Relaxed surfaces of TiSe3TeLi3Na (Pnma)

Miller indices refer to the conventional cell with roughly a = 14.6 Å, b = 8.7 Å, c = 7.1 Å. A slab's termination, or an adsorbate's site, needn't be the most stable one. Unless it was free, the lattice is the bulk crystal's, which may come from another functional.

A (100) slab (12 Li, 4 Na, 12 Se, 4 Te and 4 Ti atoms), relaxed in r2SCAN+rVV10:
36
Lattice="7.0482 0 0 0 8.693 0 0 0 27.4656" pbc="T T F"
Li 2.662 4.443 7.66
Li 2.662 8.596 7.66
Se 5.157 4.545 7.757
Se 5.157 8.495 7.757
Li 4.617 2.173 8.721
Te 1.732 2.173 8.791
Ti 4.455 6.52 8.85
Se 2.036 6.52 8.883
Na 7 4.349 10.077
Na 7 8.691 10.077
Ti 2.61 2.173 11.312
Se 4.988 2.173 11.328
Li 2.491 6.52 11.415
Te 5.291 6.52 11.373
Se 1.871 0.179 12.367
Se 1.871 4.168 12.367
Li 4.443 0.069 12.749
Li 4.443 4.278 12.749
Li 0.919 4.415 14.717
Li 0.919 8.624 14.717
Se 5.395 4.525 15.098
Se 5.395 8.514 15.098
Te 1.767 2.173 16.092
Li 6.015 2.173 16.051
Se 1.464 6.52 16.138
Ti 6.134 6.52 16.154
Na 3.476 0.002 17.388
Na 3.476 4.344 17.388
Ti 0.931 2.173 18.616
Se 5.56 2.173 18.583
Li 1.093 6.52 18.744
Te 5.256 6.52 18.675
Se 1.633 0.198 19.709
Se 1.633 4.148 19.709
Li 6.186 0.097 19.806
Li 6.186 4.25 19.806

A (101) slab (24 Li, 8 Na, 24 Se, 8 Te and 8 Ti atoms), relaxed in r2SCAN+rVV10:
72
Lattice="8.693 0 0 0 16.231 0 0 0 27.518" pbc="T T F"
Na 4.105 1.222 7.674
Na 4.587 9.758 7.695
Se 8.431 14.633 8.045
Se 4.47 14.698 8.036
Te 2.222 7.864 8.329
Li 8.644 6.52 8.74
Li 4.388 6.356 8.823
Se 6.473 7.719 8.767
Li 2.002 15.384 9.014
Ti 6.501 15.401 9.104
Te 6.553 1.849 9.278
Se 2.183 1.775 9.732
Se 0.229 10.903 10.2
Se 4.213 10.949 10.223
Ti 2.2 9.655 10.329
Li 6.609 9.819 10.35
Li 8.553 13.443 10.272
Li 4.365 13.525 10.279
Li 0.016 2.749 10.702
Li 4.378 2.704 10.8
Li 2.214 6.489 10.927
Ti 6.527 6.598 10.893
Se 8.555 5.354 10.978
Se 4.538 5.299 11.076
Se 6.482 14.477 11.344
Te 2.121 14.389 11.631
Li 6.501 0.733 11.899
Ti 2.167 0.777 11.896
Se 2.209 8.547 12.45
Li 0.158 10.132 12.662
Li 4.281 10.112 12.676
Te 6.557 8.456 12.756
Se 0.123 1.431 12.945
Se 4.199 1.376 12.994
Na 0.038 6.575 13.731
Na 4.316 14.672 13.748
Na 4.384 6.596 13.787
Na 8.663 14.73 13.77
Se 8.546 11.794 14.524
Se 4.47 11.74 14.573
Li 8.627 3.058 14.842
Te 2.21 4.714 14.762
Li 4.504 3.038 14.856
Se 6.556 4.623 15.068
Li 2.155 12.437 15.619
Ti 6.514 12.393 15.622
Te 6.467 15.012 15.887
Se 2.135 14.924 16.174
Se 0.192 7.871 16.442
Se 4.209 7.817 16.54
Ti 2.181 6.572 16.625
Li 6.561 6.682 16.591
Li 0.032 10.467 16.718
Li 4.363 10.422 16.816
Li 2.263 3.351 17.168
Ti 6.547 3.515 17.189
Li 0.019 15.876 17.239
Li 4.207 15.958 17.246
Se 8.559 2.222 17.295
Se 4.576 2.268 17.318
Se 6.53 11.396 17.786
Te 2.206 11.321 18.24
Ti 2.155 14 18.414
Li 6.348 14.018 18.504
Li 0.042 6.814 18.695
Se 2.126 5.452 18.751
Li 4.298 6.65 18.778
Te 6.569 5.306 19.189
Se 0.123 14.703 19.482
Se 4.085 14.768 19.473
Na 0.241 3.412 19.823
Na 8.452 11.949 19.844

A (210) slab (24 Li, 8 Na, 24 Se, 8 Te and 8 Ti atoms), relaxed in r2SCAN+rVV10:
72
Lattice="7.0482 0 0 0 22.7165 0 0 0 26.0099" pbc="T T F"
Te 1.797 18.271 7.621
Na 6.876 4.762 7.839
Te 1.722 7.237 7.807
Li 6.12 18.514 7.924
Li 4.398 7.614 8.362
Li 2.557 9.941 8.427
Li 0.985 20.727 8.379
Se 5.495 20.979 8.442
Se 5.114 9.943 8.583
Se 1.593 14.555 9.197
Se 1.77 3.451 9.369
Li 6.171 14.371 9.527
Ti 1.009 16.778 9.651
Se 5.651 16.827 9.728
Ti 2.506 5.648 9.784
Se 4.925 5.58 9.785
Li 4.174 3.071 9.928
Na 3.64 19.104 10.019
Na 0.102 8.352 10.242
Ti 6.167 21.798 10.532
Se 1.519 21.818 10.58
Ti 4.412 10.645 10.744
Se 2.018 10.623 10.784
Li 0.929 1.573 10.908
Se 5.436 1.336 11.048
Li 2.557 13.23 11.038
Se 5.145 12.825 11.265
Se 1.756 17.676 11.772
Se 1.849 6.519 11.896
Li 6.255 17.468 12.151
Li 4.433 6.334 12.262
Li 1.089 20.047 12.441
Te 5.323 20.158 12.398
Te 5.299 8.95 12.588
Li 2.493 8.957 12.695
Na 3.512 22.585 12.859
Na 7.036 11.49 13.151
Li 6.017 2.401 13.315
Te 1.775 2.409 13.422
Te 1.799 13.917 13.612
Li 4.613 14.028 13.569
Li 0.909 5.024 13.748
Li 2.73 16.607 13.859
Se 5.373 4.839 14.114
Se 5.28 16.399 14.238
Se 1.621 21.25 14.745
Se 1.912 10.022 14.962
Li 6.081 20.844 14.972
Li 4.453 9.786 15.102
Se 5.543 0.736 15.226
Ti 0.888 0.714 15.266
Se 5.043 12.257 15.43
Ti 2.643 12.277 15.477
Na 3.626 3.006 15.768
Na 0.116 14.971 15.99
Li 0.65 8.287 16.082
Ti 6.031 5.711 16.226
Se 1.4 5.778 16.225
Se 2.127 17.248 16.281
Ti 4.533 17.297 16.359
Li 2.647 19.704 16.483
Se 5.294 7.908 16.641
Se 5.117 19.52 16.813
Se 1.59 1.415 17.427
Li 6.081 1.417 17.583
Li 0.874 3.744 17.648
Se 1.971 13.095 17.568
Li 4.509 13.348 17.631
Li 2.596 15.56 18.086
Te 5.247 4.121 18.203
Na 3.352 6.596 18.171
Te 5.321 15.804 18.389

A (310) slab (36 Li, 12 Na, 36 Se, 12 Te and 12 Ti atoms), relaxed in r2SCAN+rVV10 with the first 66 atoms held:
108
Lattice="7.0482 0 0 0 29.8978 0 0 0 30.0388" pbc="T T F"
Na 3.524 0 11.831
Te 1.752 2.499 11.818
Li 6.001 2.534 11.755
Se 1.887 10.168 11.796
Na 0 14.949 11.831
Se 2.045 17.46 11.795
Ti 4.43 17.465 11.788
Te 5.296 27.399 11.844
Ti 2.618 12.433 11.874
Se 5.003 12.437 11.867
Se 5.162 19.73 11.866
Li 1.047 27.364 11.907
Se 5.411 5.058 12.021
Li 6.117 24.746 12.001
Li 4.455 9.909 12.064
Li 0.931 8.831 13.724
Se 1.887 13.682 13.766
Li 2.593 23.892 13.787
Se 1.479 6.303 13.921
Ti 6.142 6.307 13.913
Te 1.772 21.239 13.943
Li 4.571 21.274 13.88
Se 1.637 28.908 13.922
Ti 0.906 1.276 14
Se 5.569 1.28 13.992
Na 3.524 3.791 13.957
Se 5.411 8.573 13.991
Li 2.477 16.206 14.033
Te 5.277 16.241 13.97
Na 0 18.74 13.957
Li 4.455 13.588 14.127
Se 5.162 23.799 14.147
Li 6.117 28.649 14.189
Li 2.593 27.571 15.849
Se 1.637 2.524 15.892
Li 0.931 12.734 15.912
Li 6.001 10.117 16.006
Se 1.887 17.75 16.047
Se 2.045 25.043 16.046
Ti 4.43 25.047 16.039
Te 5.296 5.084 16.095
Na 3.524 7.583 16.082
Te 1.752 10.082 16.069
Ti 2.618 20.016 16.125
Se 5.003 20.02 16.118
Na 0 22.532 16.082
Se 5.162 27.313 16.117
Li 1.047 5.048 16.158
Li 6.117 2.431 16.252
Se 5.411 12.641 16.272
Li 4.455 17.492 16.315
Li 2.593 1.577 18.038
Li 0.931 16.414 17.975
Se 1.887 21.264 18.017
Li 4.571 28.857 18.131
Se 1.637 6.593 18.173
Se 5.569 8.862 18.243
Na 3.524 11.374 18.208
Se 1.479 13.885 18.172
Ti 6.142 13.89 18.165
Se 5.411 16.155 18.243
Te 5.277 23.824 18.221
Na 0 26.323 18.208
Te 1.772 28.822 18.194
Ti 0.906 8.858 18.251
Li 2.477 23.789 18.284
Te 1.727 24.65 7.508
Li 6.04 24.955 7.743
Li 0.902 27.212 7.718
Se 5.415 27.454 7.795
Li 0.86 1.136 9.597
Te 1.793 13.535 9.64
Se 5.415 1.039 9.739
Li 2.621 16.115 9.745
Se 1.57 21.339 9.749
Na 3.549 25.958 9.687
Se 1.494 28.639 9.718
Ti 6.124 28.661 9.679
Li 4.53 13.826 9.822
Ti 0.933 23.579 9.773
Se 5.568 23.596 9.816
Se 5.168 16.305 9.891
Li 6.139 21.135 9.997
Li 2.593 19.993 11.528
Se 1.641 24.877 11.712
Li 0.872 5.08 11.806
Li 4.372 21.288 18.138
Li 6.132 6.329 18.355
Se 5.195 1.501 18.494
Li 2.877 5.197 19.692
Na 3.478 15.073 19.92
Li 0.931 12.309 20.071
Se 1.624 9.968 20.229
Se 2.11 2.809 20.343
Li 6.12 10.088 20.321
Li 4.404 25.209 20.332
Na 7 0.083 20.401
Ti 4.53 2.76 20.377
Se 5.254 5.011 20.365
Te 5.32 12.737 20.447
Se 1.906 25.371 20.358
Ti 2.614 27.607 20.388
Se 5.036 27.631 20.371
Na 0.17 4.004 22.063
Li 2.626 1.182 22.205
Se 1.916 28.753 22.366
Li 4.457 28.845 22.468
Te 5.323 1.623 22.644
